CeOHI (R-3m)

CeOHI was modelled from ThOHCl (R-3m; itself a constructed crystal) by replacing Cl by I, then replacing Th by Ce.

How was it computed?
The geometry is from r2SCAN+D3(BJ) (our DFT code, 500 eV cutoff) under symmetry constraints. Values from the hybrid HSE06+D3(BJ) (our DFT code) and rVV10 (our DFT code) follow a separate relaxation.

Computing times, on virtual CPUs of a shared AMD EPYC server
Method | k-points | One run
r2SCAN+D3(BJ) (our DFT code) | 7×7×7 | 68 s on 1 CPU
rVV10 (our DFT code) | 7×7×7 | 34 s on 1 CPU
TASK (VASP) | 7×7×7 | not given
r2SCAN+rVV10 (VASP) | 7×7×7 | not given
B1WC (VASP) | 4×4×4 | not given
HSE06+D3(BJ) (our DFT code) | 4×4×4 | 2.5 min on 1 CPU
One run is the wall time to compute the 8-atom cell from scratch, at fixed geometry with those k-points, plus any analysis of its bands, orbitals and charges, which differs between methods. Semilocal runs correct the energies, forces and stresses of HSE06+D3(BJ) (our DFT code) for a coarse k-mesh, and a single run's time leaves them out.

Spin-orbit coupling is left out of the properties listed below, though the crystal holds I. The formation energy's elemental references include the I2 molecule. HSE06+D3(BJ) (our DFT code): In tests on layered crystals, this functional made a layer's own lattice about 1% too small, and put the layers about 3% too close. The HSE06+D3(BJ) k-mesh is coarse, which can put its gap about 0.05 eV off.

Where are the atoms?
{"space_group": "R-3m (No. 166, hexagonal axes)", "abc_angstrom": [3.882, 3.882, 34.071], "angles": [90, 90, 120], "sites": [["H", "6c", 0, 0, 0.4465], ["O", "6c", 0, 0, 0.1885], ["I", "6c", 0, 0, 0.2818], ["Ce", "6c", 0, 0, 0.1218]]}

What is known of its stability?
At 0 K, r2SCAN+D3(BJ) finds no imaginary vibration at the zone centre, though the machine-learned potential MACE-MPA-0+D3(BJ) finds it unstable against strain.

What does the calculation predict?
Property | Method and value
Band gap (eV) | r2SCAN+D3(BJ) gives 0.74, HSE06+D3(BJ) gives 1.67, rVV10 gives 0.51
Formation energy (eV/atom) | r2SCAN+D3(BJ) gives −2.087, HSE06+D3(BJ) gives −2.112, rVV10 gives −2.041
Volume per atom (Å³) | r2SCAN+D3(BJ) gives 18.52, HSE06+D3(BJ) gives 17.24, rVV10 gives 19.07
Bulk modulus (GPa) | HSE06+D3(BJ) gives 55, rVV10 gives 44

In r2SCAN+D3(BJ) the gap is indirect; the valence edge is mainly I p and Ce f; the conduction edge is mainly Ce f.